Relaxed structures: amorphous SiO2/HfO2 with an oxide layer of 75% Dy and 25% Ga

Each slab has the added oxide between SiO2 below and HfO2 above. Learned potentials melted, quenched and relaxed it. DFT then relaxed only its middle, for up to 12 steps.

A slab (Dy6Ga2Hf24O108Si24), relaxed in r2SCAN:
164
Lattice="10.5 0 0 0 10.5 0 0 0 29" pbc="T T F"
O 4.413 2.258 5.272
O 3.94 5.146 5.322
O 2.058 3.404 5.461
O 4.41 7.723 5.576
O 2.868 0.084 5.733
O 1.858 6.798 5.731
O 5.436 10.142 5.663
Si 3.628 3.621 5.806
O 9.622 7.086 5.78
O 7.02 7.79 5.938
Si 4.308 0.776 6.021
O 0.536 1.276 5.969
Si 3.434 6.524 6.058
Si 5.616 8.594 6.227
O 0.703 9.109 6.15
O 10.113 3.799 6.301
Si 0.883 2.815 6.39
O 7.891 5.193 6.411
Si 0.564 7.515 6.408
Si 8.194 6.815 6.531
Si 1.424 10.497 6.469
O 8.135 2.381 7.122
Si 8.693 3.921 7.075
O 3.928 3.719 7.395
O 4.317 1.161 7.612
O 3.536 6.479 7.668
O 5.439 8.671 7.844
O 1.507 2.741 7.906
O 0.491 7.145 8.004
O 1.609 0.13 8.091
O 6.822 0.281 8.14
O 8.406 7.182 8.112
Si 4.563 2.6 8.349
Si 7.302 1.797 8.406
O 6.127 2.892 8.447
O 8.848 4.271 8.635
Si 1.221 1.483 8.893
Si 3.972 5.725 9.012
Si 6.03 9.64 8.994
O 10.152 1.473 9.139
Si 9.74 7.282 9.05
O 5.421 5.609 9.444
O 4.074 2.44 9.84
O 4.737 10.336 9.821
O 2.718 5.302 9.931
O 9.967 8.676 9.925
O 7.835 1.779 9.955
O 6.924 8.913 10.093
O 2.061 1.143 10.229
Si 9.009 4.633 10.195
O 9.76 6.083 10.165
Si 3.706 0.982 10.49
Si 9.353 1.803 10.485
O 9.718 3.329 10.935
O 7.666 4.829 11.072
Si 9.925 9.393 11.385
O 9.658 0.542 11.486
Si 2.773 5.202 11.596
Si 6.94 8.674 11.686
O 3.828 0.911 12.049
O 3.709 3.883 12.009
O 6.616 7.137 11.985
O 3.554 6.513 12.114
O 8.54 8.89 12.083
O 1.331 5.036 12.291
Si 7.129 5.65 12.336
O 0.646 9.073 12.392
O 6.2 9.717 12.653
O 5.88 4.986 13.122
Si 4.666 3.905 13.302
O 8.289 5.771 13.504
Dy 4.396 0.382 13.927
O 5.391 2.576 13.857
Si 1.372 8.771 13.855
O 2.962 9.132 13.921
Dy 7.985 10.349 13.898
Dy 0.124 5.333 14.002
Dy 3.746 6.96 14.115
O 1.372 7.173 14.184
O 8.51 1.873 14.38
O 0.657 2.842 14.391
O 3.664 4.57 14.473
O 8.519 8.416 14.663
Ga 2.274 3.383 15.032
O 5.665 7.525 14.965
O 0.562 9.56 15.037
O 6.248 0.231 15.248
Hf 7.442 6.825 15.189
O 3.228 1.852 15.407
Dy 6.931 2.878 15.512
Hf 10.047 1.815 15.73
O 9.597 6.51 15.883
O 1.379 4.734 16.039
O 6.987 5.049 16.062
O 8.814 10.426 16.169
Hf 9.738 8.636 16.305
O 9.226 3.476 16.471
Ga 4.015 2.157 17.037
Hf 6.75 10.158 17.036
O 5.344 3.401 17.063
O 7.692 8.223 17.189
Hf 10.022 5.11 17.349
O 0.623 1.4 17.351
O 4.726 0.516 17.489
O 7.393 1.474 17.485
O 4.537 6.08 17.839
O 1.042 6.671 17.763
Dy 2.558 5.041 17.969
Hf 6.3 4.988 17.951
O 8.281 5.823 18.146
O 2.832 2.922 18.174
O 9.931 8.718 18.448
O 0.56 4.072 18.752
O 5.693 8.977 18.766
Hf 1.076 2.14 19.098
O 7.083 3.75 19.225
Hf 8.216 7.484 19.19
O 3.021 8.861 19.175
Hf 4.506 7.405 19.342
Hf 4.356 0.001 19.354
Hf 7.816 2.01 19.371
Hf 1.068 7.805 19.351
O 6.348 6.494 19.741
O 2.67 0.958 19.85
O 9.724 1.389 19.79
O 2.713 6.371 19.833
O 6.216 0.893 19.874
O 9.886 6.659 19.92
O 1.012 2.403 21.482
O 4.513 2.401 21.479
O 8.014 2.401 21.48
O 1.012 7.654 21.489
O 4.512 7.652 21.484
O 8.017 7.651 21.487
O 1.015 5.128 21.681
O 4.513 5.127 21.68
O 8.016 5.126 21.679
O 1.015 10.376 21.679
O 4.515 10.375 21.676
O 8.018 10.374 21.679
Hf 2.765 0.99 21.964
Hf 6.267 0.989 21.964
Hf 9.766 0.99 21.966
Hf 2.764 6.242 21.972
Hf 6.266 6.239 21.97
Hf 9.765 6.242 21.973
Hf 1.014 3.654 23.067
Hf 4.514 3.652 23.065
Hf 8.015 3.652 23.066
Hf 1.015 8.906 23.072
Hf 4.515 8.905 23.068
Hf 8.017 8.904 23.07
O 2.767 2.359 23.435
O 6.265 2.36 23.433
O 9.762 2.358 23.438
O 2.77 7.611 23.444
O 6.262 7.611 23.439
O 9.763 7.609 23.448
O 2.763 4.8 23.495
O 6.265 4.8 23.493
O 9.765 4.799 23.495
O 2.764 10.052 23.492
O 6.266 10.052 23.491
O 9.767 10.051 23.495

A slab (Dy6Ga2Hf24O108Si24), relaxed in r2SCAN:
164
Lattice="10.5 0 0 0 10.5 0 0 0 29" pbc="T T F"
O 0.461 9.756 5.175
O 0.655 1.933 5.28
O 9.621 7.134 5.37
O 3.019 0.403 5.607
O 9.746 4.379 5.674
Si 1.363 0.512 5.784
Si 9.87 8.713 5.868
O 8.379 9.39 5.858
Si 10.28 2.947 6.265
Si 9.252 5.818 6.318
O 5.738 10.232 6.287
O 7.651 5.815 6.723
O 3.642 8.702 6.726
Si 4.124 10.233 6.665
O 8.962 2.128 6.803
O 4.944 6.432 6.801
Si 7.14 9.61 6.915
O 2.16 6.698 7.264
O 0.056 8.493 7.321
O 1.25 0.537 7.4
Si 3.674 7.267 7.436
Si 6.43 6.566 7.516
O 0.745 3.134 7.58
O 6.796 8.162 7.579
O 10.139 5.967 7.674
Si 0.728 7.141 7.917
O 7.773 0.113 8.029
O 4.055 0.388 8.158
Si 8.644 1.46 8.255
Si 0.999 1.764 8.437
O 6.143 5.999 9.037
O 3.961 7.389 9.031
O 10.06 1.294 9.064
O 7.852 2.558 9.205
O 2.232 1.797 9.467
O 0.931 7.368 9.47
Si 3.287 0.539 9.584
Si 5.072 6.712 10.026
O 2.472 9.718 10.053
O 8.886 7.677 10.366
Si 10.458 7.427 10.737
O 4.326 0.862 10.761
Si 7.585 2.925 10.78
O 6.118 7.606 10.905
O 4.115 5.947 11.12
O 6.668 1.682 11.315
O 6.81 4.242 11.265
O 10.48 5.962 11.383
Si 7.649 7.774 11.416
Si 2.095 9.349 11.611
O 8.955 2.783 11.692
O 0.655 8.564 11.67
O 7.68 9.283 11.924
Si 5.244 1.383 11.969
O 3.306 8.343 12.184
O 1.312 3.83 12.318
O 2.106 0.163 12.492
Si 3.501 6.729 12.461
Si 0.747 5.259 12.608
O 7.956 6.769 12.675
O 4.519 2.566 12.807
O 5.714 0.15 13.019
O 2.065 6.186 12.972
Si 8.903 2.259 13.226
Dy 5.856 4.492 13.207
Si 7.329 10.139 13.224
O 8.501 0.694 13.29
Dy 2.08 2.114 13.291
O 4.714 6.579 13.506
O 10.053 5.412 13.82
O 10.329 2.317 13.977
O 7.626 3.001 14.015
Si 8.644 6.333 14.083
Dy 4.925 8.915 14.406
O 7.182 9.273 14.573
O 7.372 5.56 14.83
O 9.254 7.382 15.118
O 1.908 1.218 15.264
O 2.888 8.549 15.274
O 5.133 4.182 15.412
O 1.619 3.757 15.835
O 8.803 1.228 16.016
O 2.509 6.054 16.032
O 5.005 7.352 16.044
Hf 0.258 2.104 16.052
Hf 7.748 2.866 16.082
Dy 0.344 5.702 16.149
O 9.434 3.833 16.213
O 4.779 10.324 16.159
Ga 3.404 4.033 16.339
Si 3.364 7.368 16.298
Dy 9.016 9.287 16.342
Hf 6.067 5.707 16.503
Dy 2.559 10.258 16.64
O 0.327 0.069 17.132
O 0.108 7.738 17.279
O 3.615 2.534 17.449
O 7.169 4.31 17.647
O 4.331 5.316 17.552
O 7.237 9.506 17.621
O 6.749 1.862 17.673
O 7.362 6.816 17.831
O 3.213 8.026 17.779
Hf 5.628 0.186 17.907
O 0.147 2.35 18.128
O 10.422 5.374 18.436
O 3.563 0.151 18.639
Ga 8.496 5.454 18.593
Hf 0.006 0.389 19.143
Hf 0.219 7.607 19.208
O 9.253 9.187 19.159
Hf 7.316 8.288 19.277
Hf 3.509 2.225 19.353
Hf 6.872 2.95 19.416
Hf 3.761 5.412 19.427
O 5.495 9.223 19.42
O 2.235 4.011 19.487
O 1.419 9.308 19.488
Hf 0.214 3.581 19.591
Hf 3.457 8.761 19.596
O 5.065 3.877 19.656
O 8.636 4.014 19.757
O 5.436 1.421 19.871
O 2.093 6.778 19.905
O 8.811 6.818 19.935
O 8.924 1.393 19.953
O 1.642 1.496 19.984
O 5.106 6.776 19.96
O 0.08 2.754 21.569
O 3.577 2.756 21.566
O 7.079 2.757 21.567
O 0.083 8.007 21.563
O 3.58 8.006 21.564
O 7.083 8.007 21.564
O 0.079 0.228 21.763
O 3.579 0.229 21.759
O 7.082 0.231 21.761
O 0.077 5.479 21.763
O 3.58 5.479 21.762
O 7.078 5.479 21.761
Hf 5.33 1.343 22.049
Hf 1.829 6.593 22.047
Hf 5.329 6.594 22.048
Hf 8.827 6.593 22.049
Hf 1.829 1.343 22.051
Hf 8.831 1.344 22.052
Hf 3.579 9.257 23.149
Hf 7.08 9.257 23.149
Hf 0.078 4.007 23.153
Hf 3.579 4.006 23.151
Hf 7.077 4.006 23.151
Hf 0.08 9.254 23.15
O 1.829 2.711 23.524
O 5.329 2.71 23.521
O 8.831 2.712 23.524
O 1.829 7.961 23.518
O 5.332 7.962 23.519
O 8.83 7.962 23.52
O 1.829 5.152 23.574
O 5.329 5.153 23.576
O 8.826 5.152 23.577
O 1.83 10.402 23.576
O 5.329 10.403 23.573
O 8.829 10.403 23.578

A slab (Dy6Ga2Hf24O108Si24), relaxed in r2SCAN:
164
Lattice="10.5 0 0 0 10.5 0 0 0 29" pbc="T T F"
O 3.448 8.718 5.219
O 6.03 9.548 5.348
O 0.634 7.739 5.373
O 8.596 8.468 5.707
O 4.009 0.845 5.815
Si 2.166 7.961 5.944
Si 4.506 9.771 5.93
O 7.993 0.663 5.98
O 9.42 3.087 6.098
Si 7.485 9.611 6.121
O 9.349 5.873 6.19
O 2.666 6.396 6.171
O 3.148 3.468 6.282
Si 9.773 7.464 6.263
O 10.472 0.589 6.364
Si 9.185 1.55 6.658
Si 3.411 1.947 6.877
Si 9.834 4.478 6.904
Si 2.521 4.906 6.879
O 0.948 4.583 7.053
O 1.863 9.152 7.059
Si 1.078 0.036 7.42
O 2.069 1.305 7.536
O 4.611 9.432 7.527
O 7.209 9.273 7.684
O 10.144 7.732 7.84
O 4.399 2.02 8.175
O 3.348 5.159 8.236
O 8.902 1.745 8.258
O 9.188 4.302 8.392
Si 5.838 8.989 8.482
O 0.243 10.16 8.76
O 5.655 7.423 8.87
Si 9.409 2.935 9.248
Si 0.111 8.569 9.181
O 1.566 8.021 9.715
Si 4.072 2.169 9.764
O 0.474 3.018 9.775
Si 2.988 5.001 9.774
O 5.803 9.918 9.787
O 2.864 1.181 10.153
O 3.561 3.633 10.266
O 1.562 5.501 10.33
O 3.719 6.419 10.363
Si 5.374 6.783 10.367
O 9.616 8.314 10.406
O 5.317 1.982 10.816
O 8.869 2.748 10.786
Si 2.055 6.99 10.848
O 6.14 5.541 10.93
Si 6.132 9.46 11.298
Si 10.451 2.902 11.371
O 5.407 8.002 11.476
Si 2.2 0.912 11.62
O 7.682 9.483 11.567
O 0.77 1.595 11.899
Si 8.944 8.479 11.894
O 2.249 9.879 11.894
Si 4.972 1.468 12.316
O 5.244 10.367 12.292
O 2.2 7.222 12.371
O 0.009 4.034 12.47
O 8.396 7.095 12.469
O 3.355 1.625 12.648
O 9.967 9.229 12.912
Dy 6.966 5.658 12.998
Dy 3.335 8.826 13.322
O 3.139 4.317 13.648
O 5.572 2.084 13.662
O 5.146 6.612 14.03
Dy 0.894 4.28 14.386
Si 9.484 9.585 14.445
O 7.932 9.89 14.386
O 7.25 4.292 14.618
O 5.173 9.197 14.611
Hf 3.833 2.739 14.724
Ga 3.621 5.7 14.813
O 1.874 2.318 14.982
O 2.173 9.469 14.973
O 1.87 6.187 15.07
O 10.271 0.306 15.22
Si 5.471 7.753 15.232
Dy 6.416 0.426 15.426
O 9.745 8.229 15.389
Ga 1.583 0.592 15.61
O 8.058 1.919 15.696
Si 8.091 3.541 15.759
O 9.616 4.224 15.785
O 6.894 7.624 15.904
O 4.233 4.34 15.989
O 4.255 1.284 16.054
O 4.121 7.392 16.141
Dy 1.278 7.887 16.261
Hf 8.477 8.201 17.103
O 7.504 10.019 17.222
O 1.836 0.565 17.44
Dy 9.358 0.942 17.395
O 7.772 3.717 17.386
O 0.526 6.14 17.599
O 10.212 9.356 17.73
O 8.432 6.323 17.788
O 5.488 2.651 17.922
O 10.479 2.79 17.883
O 5.684 6.189 17.896
Hf 4.5 4.448 18.026
Hf 9.601 4.651 17.984
O 4.94 9.748 17.955
Hf 3.986 1.156 18.162
Hf 4.319 7.742 18.193
O 2.35 8.267 18.317
O 2.988 3.111 18.363
O 3.289 5.955 18.779
O 7.905 1.127 19.143
O 7.781 8.247 19.122
Hf 1.184 9.821 19.213
Hf 6.654 9.954 19.221
Hf 1.346 2.516 19.335
Hf 6.956 2.872 19.328
Hf 1.429 6.412 19.338
Hf 7.062 6.277 19.36
O 8.228 4.531 19.639
O 2.646 0.829 19.667
O 0.507 4.551 19.715
O 0.061 0.935 19.759
O 5.399 1.038 19.823
O 5.583 4.492 19.806
O 5.401 7.973 19.848
O 0.353 8.017 19.898
O 1.406 2.77 21.459
O 6.656 2.76 21.46
O 1.408 6.258 21.454
O 6.657 6.262 21.457
O 1.408 9.761 21.458
O 6.659 9.756 21.459
O 4.133 6.259 21.65
O 9.382 6.262 21.647
O 4.132 9.759 21.65
O 4.131 2.76 21.653
O 9.379 2.764 21.65
O 9.384 9.765 21.652
Hf 5.247 1.009 21.943
Hf 10.496 1.015 21.943
Hf -0.001 4.513 21.94
Hf 5.247 4.511 21.942
Hf -0.001 8.011 21.938
Hf 5.25 8.009 21.943
Hf 2.662 2.761 23.041
Hf 7.913 2.762 23.043
Hf 2.663 6.259 23.038
Hf 7.916 6.26 23.04
Hf 2.664 9.758 23.04
Hf 7.914 9.759 23.041
O 1.37 1.017 23.412
O 6.619 1.01 23.413
O 1.371 4.517 23.416
O 6.622 4.514 23.413
O 1.372 8.01 23.41
O 6.622 8.011 23.416
O 3.81 1.008 23.465
O 9.06 1.013 23.468
O 3.812 4.51 23.466
O 9.063 4.512 23.466
O 3.812 8.009 23.466
O 9.064 8.01 23.462

A slab (Dy6Ga2Hf24O108Si24), relaxed in r2SCAN:
164
Lattice="10.5 0 0 0 10.5 0 0 0 29" pbc="T T F"
O 6.463 9.793 5.324
O 0.962 0.732 5.378
O 8.982 10.395 5.385
O 3.79 0.089 5.606
O 9.45 2.54 5.626
O 8.366 7.775 5.562
O 7.145 3.904 5.705
O 9.337 5.275 5.935
Si 7.912 9.303 5.903
Si 9.97 1.032 5.985
O 4.889 5.607 6.008
O 4.597 8.189 6.052
Si 2.286 0.317 6.242
O 4.737 3.018 6.248
Si 5.062 9.721 6.162
Si 8.681 3.822 6.273
Si 5.747 4.28 6.44
Si 9.066 6.73 6.617
Si 4.341 6.861 6.913
O 0.046 7.358 6.947
O 1.889 9.407 6.953
O 2.49 1.681 7.115
O 2.732 6.909 7.258
Si 3.699 2.698 7.438
Si 1.471 7.931 7.511
O 7.829 9.237 7.537
O 9.979 0.842 7.601
O 5.452 10.163 7.701
O 8.748 3.639 7.893
O 8.011 6.479 7.877
O 3.157 4.156 7.978
O 6.177 4.528 7.991
O 5.326 6.929 8.223
O 0.675 4.201 8.617
Si 6.609 5.971 8.597
Si 6.807 9.943 8.591
O 4.516 2.015 8.657
Si 9.278 0.92 9.042
O 7.643 0.762 9.058
O 1.01 8.211 9.101
Si 9.693 3.814 9.204
Si 2.184 4.33 9.244
O 9.785 2.261 9.794
O 6.381 8.994 9.828
O 2.496 5.793 9.884
O 9.894 10.245 9.944
Si 4.173 2.216 10.241
O 6.744 6.288 10.161
O 2.77 3.165 10.298
O 9.215 4.862 10.258
Si 0.073 8.807 10.298
Si 6.141 7.689 10.758
O 9.332 7.939 10.913
O 3.784 0.837 11.003
O 5.446 2.844 11.01
Si 3.238 6.295 11.238
O 4.589 7.286 11.155
O 0.952 9.215 11.579
O 8.115 2.646 11.828
O 3.671 5.029 12.091
O 6.963 7.975 12.121
Si 6.58 2.987 12.207
O 2.184 7.074 12.164
O 1.609 1.238 12.44
Dy 9.882 1.447 12.424
Dy 8.996 4.728 12.386
Si 8.607 8.172 12.4
Si 3.069 0.549 12.461
O 0.238 3.51 12.608
O 6.679 4.565 12.623
Si 1.802 8.52 12.776
O 3.124 9.476 12.817
Dy 2.341 3.36 13.08
O 9.011 9.552 13.119
O 9.005 6.844 13.269
O 6.266 2.013 13.435
Dy 5.226 5.925 13.49
O 3.765 1.408 13.643
O 1.077 8.367 14.186
O 4.217 4.413 14.49
O 9.497 1.471 14.572
O 6.709 7.096 14.826
O 8.681 4.599 14.879
O 4.226 7.573 14.93
O 5.777 9.782 14.942
Hf 5.387 1.231 14.964
Ga 8.482 6.453 15.076
O 1.822 3.149 15.177
Dy 9.988 9.768 15.292
Si 5.652 8.23 15.45
Hf 8.924 2.861 15.967
O 1.638 10.138 15.995
O 6.938 2.201 16.144
Dy 2.37 7.908 16.142
O 4.034 2.126 16.245
Hf 3.279 4.243 16.166
O 9.262 7.652 16.191
O 1.941 5.777 16.307
Hf 1.872 1.547 16.438
O 10.457 1.676 16.992
O 5.776 8.184 17.023
O 9.667 4.141 17.395
O 9.51 9.916 17.478
O 4.746 4.245 17.642
Hf 5.818 2.475 17.907
O 2.158 3.732 17.931
O 5.196 0.586 17.988
Hf 0.743 5.241 18.031
O 0.733 7.364 18.149
O 3.472 7.592 18.077
Hf 9.27 8.113 18.331
O 2.141 1.219 18.371
O 7.415 3.093 18.784
Hf 0.191 0.506 18.882
O 7.506 7.477 18.861
Hf 5.559 7.58 18.879
Hf 3.735 0.396 19.319
Ga 8.969 3.788 19.417
Hf 3.563 4.296 19.372
O 1.994 9.645 19.485
O 9.876 5.436 19.615
O 2.052 5.624 19.626
Hf 2.263 7.692 19.607
O 10.077 2.226 19.741
O 4.469 2.393 19.695
O 4.831 5.84 19.779
O 4.766 9.162 19.828
O 9.982 9.298 19.806
O 3.454 0.516 21.437
O 8.707 0.522 21.423
O 3.455 4.006 21.444
O 8.707 4.018 21.423
O 3.457 7.504 21.437
O 8.709 7.516 21.421
O 0.732 0.518 21.633
O 5.978 0.518 21.621
O 0.733 4.016 21.636
O 5.98 4.016 21.627
O 0.735 7.519 21.628
O 5.981 7.514 21.617
Hf 4.86 2.266 21.923
Hf 10.116 2.268 21.915
Hf 4.862 5.764 21.922
Hf 10.118 5.768 21.911
Hf 4.864 9.264 21.914
Hf 10.119 9.268 21.912
Hf 2.2 0.514 23.024
Hf 7.448 0.519 23.006
Hf 2.198 4.013 23.028
Hf 7.451 4.019 23.008
Hf 2.199 7.513 23.022
Hf 7.451 7.517 23.003
O 3.491 2.258 23.401
O 6.299 2.268 23.442
O 8.738 2.272 23.38
O 1.047 5.768 23.448
O 3.49 5.763 23.396
O 6.3 5.771 23.442
O 8.739 5.772 23.375
O 1.048 9.266 23.449
O 3.491 9.259 23.385
O 6.3 9.268 23.436
O 8.738 9.269 23.373
O 1.047 2.265 23.452

A slab (Dy6Ga2Hf24O108Si24), relaxed in r2SCAN:
164
Lattice="10.5 0 0 0 10.5 0 0 0 29" pbc="T T F"
O 3.967 4.629 5.138
O 3.258 1.998 5.373
O 1.226 3.705 5.429
O 4.621 7.228 5.471
Si 2.859 3.557 5.733
O 6.643 5.344 5.801
Si 5.016 5.669 5.885
O 6.356 9.007 6.135
O 9.648 1.973 6.202
O 9.304 4.615 6.181
O 8.404 7.239 6.239
O 3.869 9.921 6.19
Si 10.417 3.417 6.412
Si 4.815 8.59 6.405
O 8.76 9.915 6.362
Si 3.644 0.997 6.62
Si 8.084 5.656 6.566
Si 7.81 8.662 6.767
Si 8.967 0.831 7.15
O 5.014 1.647 7.209
O 2.965 3.715 7.344
O 4.716 5.544 7.463
O 7.546 1.38 7.708
O 2.458 1.23 7.762
O 0.539 3.223 7.93
O 4.599 8.04 7.934
O 2.336 6.853 8.118
O 8.011 5.58 8.194
Si 2.073 2.758 8.297
O 9.85 0.458 8.445
Si 6.07 1.26 8.356
Si 3.93 6.607 8.361
O 7.625 8.585 8.4
O 5.637 10.237 8.724
O 10.43 6.488 8.918
O 0.984 8.976 9.01
Si 1.218 7.41 9.181
O 5.762 2.417 9.414
Si 9.164 5.543 9.409
Si 6.777 9.384 9.549
Si 0.072 10.216 9.722
O 9.584 4.034 9.798
O 2.047 2.727 9.905
O 4.067 6.115 9.876
O 7.603 0.008 10.445
O 9.92 1.353 10.606
Ga 0.338 3.05 10.646
O 6.064 8.387 10.585
O 1.53 7.483 10.823
O 9.828 9.166 10.814
O 8.664 6.071 10.92
Si 5.881 2.808 10.981
O 1.399 10.297 10.964
Si 8.399 1.188 11.242
O 7.486 2.531 11.197
O 5.575 4.397 11.207
Si 4.391 5.491 11.323
Si 0.807 8.8 11.495
O 4.845 1.909 11.781
O 0.454 5.158 11.845
Dy 2.852 1.246 11.915
Si 5.166 8.343 11.926
O 3.097 4.821 12.03
O 3.876 9.363 12.009
O 4.809 6.779 12.22
Si 9.408 5.509 12.255
O 1.3 2.913 12.357
Si 1.672 4.482 12.744
O 8.769 1.216 12.835
O 8.829 4.173 13.045
O 0.707 8.597 13.079
O 5.924 8.882 13.265
O 9.502 6.612 13.447
Si 8.394 2.633 13.633
O 6.839 2.564 13.931
Ga 4.199 9.718 13.88
O 3.022 0.778 13.997
Si 10.136 7.979 14.157
O 1.623 4.986 14.259
O 8.977 8.999 14.578
O 9.359 2.561 14.943
O 3.064 8.734 15.021
Dy 6.788 8.364 15.193
Dy 2.85 6.617 15.343
O 5.024 6.809 15.442
O 5.037 10.426 15.435
O 7.733 6.34 15.451
O 0.47 7.43 15.458
Dy 5.669 2.083 15.619
Dy 9.332 4.874 15.577
Dy 9.381 0.486 15.939
O 0.867 10.19 15.935
Hf 2.88 0.141 16.012
O 4.732 4.017 16.148
O 7.447 3.869 16.308
Hf 6.144 5.508 16.398
O 7.59 9.767 16.675
O 3.519 1.78 16.952
Hf 0.854 8.514 17.27
O 2.231 7.001 17.429
O 9.196 1.883 17.761
O 9.5 4.659 17.764
O 6.661 7.202 17.762
O 2.476 9.716 17.84
O 6.212 2.005 17.85
O 9.732 7.379 17.974
Hf 4.291 3.261 18.106
O 9.896 9.836 18.081
Hf 8.134 8.675 18.249
Hf 7.892 3.432 18.269
O 5.906 4.68 18.362
O 3.152 4.679 18.636
Hf 9.537 0.85 19.42
Hf 9.619 5.929 19.388
Hf 2.586 6.386 19.363
O 7.735 10.176 19.525
Hf 6.021 0.886 19.575
Hf 6.303 6.266 19.554
O 1.026 0.981 19.721
O 4.491 10.188 19.682
O 7.929 4.883 19.782
O 0.917 5.464 19.845
O 1.446 8.269 19.819
Hf 2.495 10.092 19.805
O 4.49 7.14 19.935
O 7.968 2.207 19.997
O 4.661 2.43 19.962
O 7.988 7.468 19.99
O 2.754 1.097 21.624
O 6.251 1.099 21.622
O 9.75 1.097 21.619
O 2.754 6.347 21.622
O 6.247 6.348 21.624
O 9.752 6.346 21.62
O 2.755 3.624 21.815
O 6.249 3.625 21.817
O 9.754 3.622 21.815
O 2.755 8.874 21.816
O 6.25 8.876 21.814
O 9.752 8.874 21.815
Hf 1.004 2.508 22.102
Hf 4.502 2.507 22.107
Hf 8.001 2.508 22.104
Hf 1.002 7.76 22.101
Hf 4.503 7.757 22.105
Hf 8.001 7.76 22.104
Hf 2.754 5.094 23.206
Hf 6.251 5.093 23.208
Hf 9.754 5.094 23.203
Hf 2.755 10.343 23.207
Hf 6.253 10.345 23.206
Hf 9.753 10.347 23.204
O 0.998 1.14 23.576
O 4.506 1.138 23.582
O 8.004 1.138 23.579
O 1.005 3.946 23.63
O 4.5 3.944 23.637
O 8.002 3.944 23.63
O 0.999 6.388 23.573
O 4.502 6.387 23.58
O 8.004 6.385 23.574
O 1.005 9.198 23.628
O 4.503 9.195 23.633
O 8.001 9.196 23.63

A slab (Dy6Ga2Hf24O108Si24), relaxed in r2SCAN:
164
Lattice="10.5 0 0 0 10.5 0 0 0 29" pbc="T T F"
O 2.502 4.258 5.009
O 5.231 5.897 5.231
O 10.445 3.09 5.427
Si 3.899 4.96 5.658
O 7.493 2.953 5.853
O 7.966 6.501 5.888
Si 1.437 3.488 6.022
O 4.702 3.563 5.986
Si 9.06 3.06 6.368
Si 6.396 6.218 6.375
O 0.376 6.528 6.401
O 3.147 6.063 6.631
O 2.119 2.193 6.686
Si 6.14 3.351 6.735
Si 9.309 6.097 6.771
O 9.16 4.525 7.012
O 5.918 7.503 7.231
O 6.425 4.864 7.312
Si 1.668 5.991 7.321
O 9.197 1.808 7.401
O 1.319 4.409 7.382
O 5.834 2.175 7.805
O 5.696 10.062 7.969
O 3.481 0.656 8.051
Si 2.323 1.757 8.239
O 9.209 6.753 8.219
Si 6.169 8.598 8.39
Si 5.029 0.92 8.469
O 7.749 8.847 8.582
O 0.892 1.212 8.76
O 1.892 6.64 8.801
Si 9.854 1.72 8.884
O 2.859 2.843 9.271
Si 8.816 7.834 9.316
O 9.914 3.199 9.606
O 5.602 7.992 9.793
O 9.012 0.77 9.874
O 4.915 1.381 10.041
O 10.311 8.107 9.961
Si 0.997 6.949 10.128
O 0.299 5.554 10.511
Si 3.742 2.421 10.581
O 8.006 7.167 10.582
O 6.017 5.507 10.762
Si 10.38 4.054 10.901
Si 6.359 7.071 10.909
O 3.975 3.923 11.123
O 1.909 7.432 11.372
Si 9.245 0.577 11.491
O 2.898 1.521 11.648
O 1.061 3.273 11.706
O 0.34 0.736 11.754
Si 5.397 4.361 11.761
O 9.151 4.296 11.945
O 8.656 9.683 11.921
O 6.082 2.942 11.978
Si 1.419 1.8 12.317
O 8.495 1.787 12.337
O 6.32 7.673 12.392
Dy 8.777 7.758 12.797
Si 1.945 7.683 12.979
Si 8.892 3.221 13.147
O 5.221 5.155 13.162
O 3.072 8.836 13.315
Dy 6.503 1.597 13.601
O 0.498 8.122 13.578
O 2.45 6.354 13.785
O 1.714 1.33 13.881
O 10.211 2.901 13.965
O 7.586 3.626 14.016
Dy 5.436 8.616 14.232
Ga 2.818 10.414 14.189
O 4.642 0.346 14.351
O 7.684 8.726 14.359
O 9.318 6.246 14.539
Hf 5.784 4.589 14.916
O 8.043 0.818 14.996
O 5.484 2.66 15.244
Si 3.208 6.174 15.239
O 4.556 7.057 15.265
Si 7.913 9.829 15.549
O 3.83 4.717 15.64
Si 8.752 5.421 15.804
Dy 0.205 7.577 15.836
Dy 0.302 2.227 15.913
O 7.145 5.519 15.99
O 2.642 10.236 16.054
Hf 4.106 1.588 16.219
O 9.331 3.956 16.262
O 9.333 9.392 16.275
O 6.404 9.585 16.252
O 2.438 2.539 16.374
O 2.056 6.401 16.365
O 9.469 6.228 17.084
O 0.541 0.675 17.79
Dy 2.789 4.399 17.784
O 4.392 0.449 17.872
O 4.621 2.948 17.889
O 0.803 8.487 17.968
O 7.784 0.383 18.092
O 0.601 3.431 18.088
O 4.185 8.476 18.105
Hf 2.525 9.764 18.053
O 7.623 3.096 18.155
O 7.821 8.417 18.223
Hf 6.094 9.58 18.313
Hf 9.249 4.404 18.374
Hf 9.508 9.817 18.366
Ga 6.05 4.189 18.584
O 4.719 5.492 18.588
O 7.396 5.427 18.935
O 2.316 6.021 19.277
O 2.477 0.648 19.518
Hf 0.774 1.947 19.509
Hf 7.739 1.724 19.626
Hf 4.271 1.775 19.605
Hf 4.107 7.109 19.563
Hf 0.825 7.228 19.641
O 9.771 5.96 19.657
Hf 7.969 7.12 19.662
O 5.976 0.525 19.837
O 9.574 0.717 19.862
O 2.61 3.123 19.966
O 6.004 8.106 19.991
O 5.945 3.123 20.137
O 9.468 3.2 20.071
O 2.494 8.483 20.072
O 9.6 8.516 20.069
O 0.773 2.004 21.727
O 4.271 2.004 21.727
O 7.773 2.007 21.726
O 0.774 7.255 21.729
O 4.272 7.255 21.73
O 7.776 7.256 21.729
O 0.779 4.532 21.924
O 4.277 4.531 21.923
O 7.778 4.533 21.921
O 0.777 9.78 21.923
O 4.277 9.78 21.923
O 7.777 9.782 21.921
Hf 2.527 3.416 22.213
Hf 6.028 3.418 22.211
Hf 9.527 3.418 22.211
Hf 2.526 8.667 22.215
Hf 6.027 8.668 22.212
Hf 9.527 8.668 22.213
Hf 0.777 0.753 23.311
Hf 4.278 0.753 23.312
Hf 7.778 0.754 23.31
Hf 0.779 6.003 23.314
Hf 4.279 6.001 23.314
Hf 7.779 6.002 23.313
O 2.523 2.046 23.686
O 6.024 2.047 23.682
O 9.524 2.047 23.683
O 2.53 4.854 23.738
O 6.03 4.856 23.737
O 9.528 4.856 23.737
O 2.524 7.296 23.689
O 6.025 7.297 23.685
O 9.527 7.297 23.687
O 2.528 10.105 23.737
O 6.029 10.106 23.736
O 9.527 10.106 23.737
